Relaxed surfaces of ScAlTeO6 (P312)

Miller indices refer to the conventional cell with roughly a = 4.9 Å, c = 4.5 Å. A slab's termination, or an adsorbate's site, needn't be the most stable one. Unless it was free, the lattice is the bulk crystal's, which may come from another functional.

A (0001) slab (6 Al, 36 O, 6 Sc and 6 Te atoms), relaxed in r2SCAN:
54
Lattice="4.9568 0 0 0 8.5855 0 0 0 28.6288" pbc="T T F"
O 1.97 0.021 8.593
O 4.063 1.661 8.603
O 1.49 5.983 8.631
O 3.939 6.909 8.583
O 1.527 2.727 8.673
O 4.257 4.209 8.682
Sc 0.029 8.528 8.872
Te 4.931 5.612 9.617
Te 2.497 1.547 9.668
Al 0.025 2.911 9.672
Al 2.458 7.085 9.675
O 3.366 0.016 10.594
O 0.77 7.24 10.617
O 0.811 1.355 10.652
O 3.385 2.776 10.82
O 0.76 4.288 10.812
O 3.34 5.821 10.768
Sc 2.495 4.326 11.98
Sc 4.942 8.565 12.092
O 4.09 1.522 13.276
O 1.59 2.769 13.257
O 4.24 4.287 13.283
O 1.602 5.841 13.262
O 4.062 7.069 13.28
O 1.767 8.575 13.252
Te 2.475 1.434 14.312
Al 0.006 2.864 14.299
Te 0.003 5.726 14.317
Al 2.473 7.157 14.33
O 3.374 2.777 15.349
O 3.196 8.58 15.346
O 0.876 1.549 15.367
O 0.712 4.282 15.377
O 3.345 5.815 15.353
O 0.888 7.062 15.372
Sc 2.493 4.273 16.536
Sc 4.94 0.034 16.649
O 4.05 7.068 17.809
O 1.718 8.58 17.817
O 4.095 1.528 17.861
O 1.708 2.947 18.012
O 4.069 4.309 18.035
O 1.667 5.648 17.977
Te 2.504 1.319 19.012
Al 0.021 2.792 18.954
Te 4.938 5.84 18.961
Al 2.454 7.204 18.957
Sc 2.449 4.235 19.756
O 3.178 8.502 19.947
O 0.988 1.69 19.998
O 3.496 2.616 20.046
O 0.508 4.313 20.036
O 3.372 5.953 20.026
O 0.951 7.02 19.956

A (0001) slab (3 Al, 18 O, 3 Sc and 3 Te atoms), relaxed in r2SCAN with the first 9 atoms held:
27
Lattice="4.9568 0 0 -2.4784 4.2927 0 0 0 27.3828" pbc="T T F"
O -0.867 1.524 12.026
O 1.592 2.78 12.026
O -0.725 4.282 12.026
Te 2.478 1.431 13.068
Al 0 2.862 13.068
O 0.867 1.524 14.111
O -1.592 2.78 14.111
O 0.725 4.282 14.111
Sc 0 0 15.357
O -0.874 1.593 7.412
O 1.535 2.739 7.412
O -0.662 4.253 7.412
Te 2.478 1.431 8.376
Al 0 2.862 8.444
O 3.222 0.003 9.519
O 0.87 1.5 9.519
O 3.343 2.789 9.519
Sc 0 0 10.645
O -0.766 1.505 16.747
O 1.558 2.877 16.747
O -0.792 4.203 16.747
Te 2.478 1.431 17.654
Al 0 2.862 17.783
O 0.836 1.585 18.942
O -1.524 2.777 18.942
O 0.688 4.224 18.942
Sc 0 0 19.675

A (10-11) slab (4 Al, 24 O, 4 Sc and 4 Te atoms), relaxed in r2SCAN with the first 15 atoms held:
36
Lattice="4.9568 0 0 2.4784 6.2745 0 0 0 26.6346" pbc="T T F"
O 5.682 5.358 10.911
Al 4.957 3.627 11.234
O 4.089 1.951 11.497
Sc 0 0 11.756
O 3.364 4.331 12.007
Te 2.478 2.648 12.278
O 1.753 0.901 12.616
O 5.824 3.471 12.923
O 6.549 6.148 13.712
O 3.204 2.422 14.042
Al 2.478 0.69 14.365
O 4.089 5.289 14.628
Sc 4.957 3.338 14.887
O 0.886 1.394 15.138
Te 2.478 5.985 15.408
O 3.932 5.695 7.531
O 0.828 1.973 7.848
Al 5.05 0.416 8.277
O 6.581 4.922 8.312
Sc 2.287 2.879 8.646
O 3.37 0.99 8.78
Te 4.954 5.541 9.087
O 4.259 3.798 9.5
O 0.903 0.117 9.926
O 1.575 2.792 10.617
O 1.712 4.272 15.849
O 3.337 0.56 16.066
O 4.003 3.239 16.84
O 3.185 5.83 17.199
Al 2.425 4.127 17.615
Sc 2.56 0.436 17.914
O 1.574 2.379 17.97
O 5.804 4.771 18.388
Te 4.804 3.043 18.531
O 4.105 1.341 18.923
O 3.369 4.03 19.225

A (2-1-12) slab (7 Al, 42 O, 7 Sc and 7 Te atoms), relaxed in r2SCAN:
63
Lattice="6.7463 0 0 0 8.5855 0 0 0 27.5024" pbc="T T F"
O 6.717 0.046 7.533
O 2.098 7.055 8.328
O 2.12 1.404 8.386
Sc 3.439 0.14 8.729
Al 0.405 1.376 8.784
Te 0.306 7.262 8.753
O 5.179 1.541 8.938
O 5.163 6.977 8.905
O 4.808 4.305 9.13
O 0.338 2.859 9.894
O 0.325 5.71 9.896
O 0.42 0.006 10.099
Te 5.146 2.896 10.28
Al 5.141 5.686 10.269
Sc 1.787 4.263 10.515
O 3.247 2.759 10.717
O 3.258 5.806 10.679
O 3.175 0.016 10.805
O 5.375 4.296 11.621
O 5.247 1.541 11.685
O 5.247 7.041 11.662
Al 3.379 1.438 12.037
Te 3.363 7.145 12.034
Sc 6.671 0.007 12.116
O 1.48 1.511 12.375
O 1.469 7.059 12.391
O 1.368 4.301 12.507
O 3.577 0.008 13.286
O 3.437 2.76 13.419
O 3.427 5.812 13.424
Te 1.552 2.827 13.751
Sc 4.925 4.292 13.751
Al 1.552 5.75 13.751
O 6.414 2.76 14.083
O 6.423 5.812 14.078
O 6.273 0.008 14.217
O 1.736 4.301 14.996
O 1.625 1.511 15.128
O 1.635 7.059 15.112
Sc 3.18 0.007 15.387
Al 6.472 1.438 15.465
Te 6.488 7.145 15.468
O 4.604 1.541 15.817
O 4.604 7.041 15.84
O 4.476 4.296 15.881
O 6.675 0.016 16.697
O 6.603 2.759 16.786
O 6.593 5.806 16.824
Sc 1.317 4.263 16.988
Te 4.705 2.896 17.222
Al 4.71 5.686 17.234
O 2.685 0.006 17.404
O 2.766 2.859 17.608
O 2.779 5.71 17.606
O 5.043 4.305 18.372
O 4.671 1.541 18.564
O 4.688 6.977 18.597
Al 2.7 1.376 18.719
Te 2.798 7.262 18.75
Sc 6.411 0.14 18.774
O 0.984 1.404 19.116
O 1.006 7.055 19.174
O 3.134 0.046 19.97

A (10-10) slab (3 Al, 18 O, 3 Sc and 3 Te atoms), relaxed in r2SCAN with the first 9 atoms held:
27
Lattice="4.5763 0 0 0 4.9568 0 0 0 26.358" pbc="T T F"
Al 2.288 2.478 11.743
O 1.246 0.886 11.825
O 3.33 4.071 11.825
O 3.33 1.611 13.081
O 1.246 3.346 13.081
Te 2.288 0 13.174
O 1.246 0.725 14.615
Sc 0 2.478 14.605
O 3.33 4.232 14.615
O 3.166 1.466 7.468
O 1.41 3.491 7.468
Al 2.288 0 7.793
O 1.138 0.913 8.842
Te 2.288 2.478 8.825
O 3.438 4.044 8.842
O 3.3 1.727 10.301
O 1.276 3.23 10.301
Sc 0 0 10.365
Al 2.288 0 16.004
O 3.315 1.602 16.142
O 1.261 3.355 16.142
O 1.243 0.88 17.32
O 3.334 4.077 17.32
Te 2.288 2.478 17.574
Sc 0 0 18.538
O 3.356 1.608 18.87
O 1.221 3.349 18.87

A (11-22) slab (7 Al, 42 O, 7 Sc and 7 Te atoms), relaxed in r2SCAN:
63
Lattice="6.7463 0 0 0 8.5855 0 0 0 25.535" pbc="T T F"
O 5.971 8.571 7.28
O 5.626 2.586 7.532
O 5.551 6.124 7.546
O 1.671 2.744 7.748
O 1.651 8.584 7.673
Te 0.35 1.481 7.828
Al 0.367 7.101 7.843
O 1.568 5.859 7.876
Sc 3.811 8.509 7.961
O 3.97 4.286 9.026
Sc 1.822 4.456 9.114
O 3.866 1.462 9.202
Al 5.183 2.872 9.336
Te 5.21 5.715 9.342
O 3.798 7.093 9.284
O 6.577 1.462 9.63
O 6.437 4.273 9.574
O 6.535 7.139 9.625
O 2.124 8.57 10.789
O 2.016 2.763 10.913
O 2.019 5.816 10.916
Te 3.348 1.443 11.098
Al 3.355 7.134 11.112
O 4.733 2.775 11.194
O 4.722 5.792 11.212
Sc 6.731 8.553 11.154
O 4.586 8.578 11.371
O 0.3 4.26 12.49
O 0.202 1.52 12.582
O 0.189 7.047 12.608
Al 1.552 2.856 12.767
Sc 4.925 4.284 12.767
Te 1.552 5.686 12.767
O 2.916 7.047 12.927
O 2.902 1.52 12.953
O 2.805 4.26 13.045
O 5.265 8.578 14.164
O 5.117 2.775 14.341
O 5.129 5.792 14.323
Te 6.503 1.443 14.437
Al 6.495 7.134 14.423
Sc 3.12 8.553 14.381
O 1.088 2.763 14.622
O 1.085 5.816 14.619
O 0.98 8.57 14.746
O 3.274 1.462 15.905
O 3.316 7.139 15.91
O 3.413 4.273 15.961
Al 4.668 2.872 16.199
Te 4.641 5.715 16.193
O 5.984 1.462 16.332
O 6.053 7.093 16.251
Sc 1.282 4.456 16.42
O 5.88 4.286 16.509
Sc 6.04 8.509 17.574
Te 2.754 1.481 17.707
O 1.537 5.859 17.659
Al 2.737 7.101 17.692
O 1.433 2.744 17.787
O 1.453 8.584 17.862
O 4.225 2.586 18.003
O 4.3 6.124 17.989
O 3.879 8.571 18.255

A (10-12) slab (6 Al, 36 O, 6 Sc and 6 Te atoms), relaxed in r2SCAN with the first 20 atoms held:
54
Lattice="4.9568 0 0 0 9.729 0 0 0 26.8354" pbc="T T F"
O 3.204 9.133 11.309
O 4.232 4.365 11.488
Te 0 6.127 11.73
O 0.886 7.808 12.015
O 1.592 3.039 12.195
Sc 0 0 12.403
O 3.346 6.699 12.606
O 4.089 1.931 12.786
Al 0 3.602 13.076
O 0.725 5.345 13.328
O 1.753 0.577 13.508
Te 2.478 2.339 13.749
O 3.364 4.019 14.034
O 4.071 8.98 14.214
Sc 2.478 5.941 14.422
O 0.867 2.911 14.625
O 1.611 7.872 14.805
Al 2.478 9.543 15.095
O 3.204 1.557 15.347
O 4.232 6.517 15.527
O 4.367 2.297 7.313
O 0.381 5.964 7.608
Te 4.774 4.099 7.802
O 1.522 0.694 8.148
O 3.202 4.523 8.638
Sc 0.084 7.639 8.629
O 4.058 9.462 8.663
Al 0.028 1.439 8.884
O 0.755 3.272 9.243
O 1.835 8.083 9.464
Te 2.469 0.207 9.677
O 3.399 1.865 9.889
O 4.062 6.835 10.183
Sc 2.473 3.761 10.405
O 0.855 0.753 10.572
O 1.584 5.74 10.72
Al 2.477 7.402 11.105
Te 0.001 8.273 15.758
O 0.907 0.197 16.067
O 1.64 5.232 16.275
Sc 4.954 2.192 16.484
O 3.344 8.864 16.619
O 4.079 4.11 16.927
Al 0.019 5.734 17.208
O 0.65 7.562 17.418
O 1.737 2.686 17.48
Te 2.467 4.479 17.937
O 4.284 1.464 18.17
O 3.41 6.19 18.21
Sc 2.423 8.136 18.283
O 0.94 5.201 18.709
Al 2.679 1.741 18.759
O 2.207 0.1 19.14
O 2.989 3.413 19.456
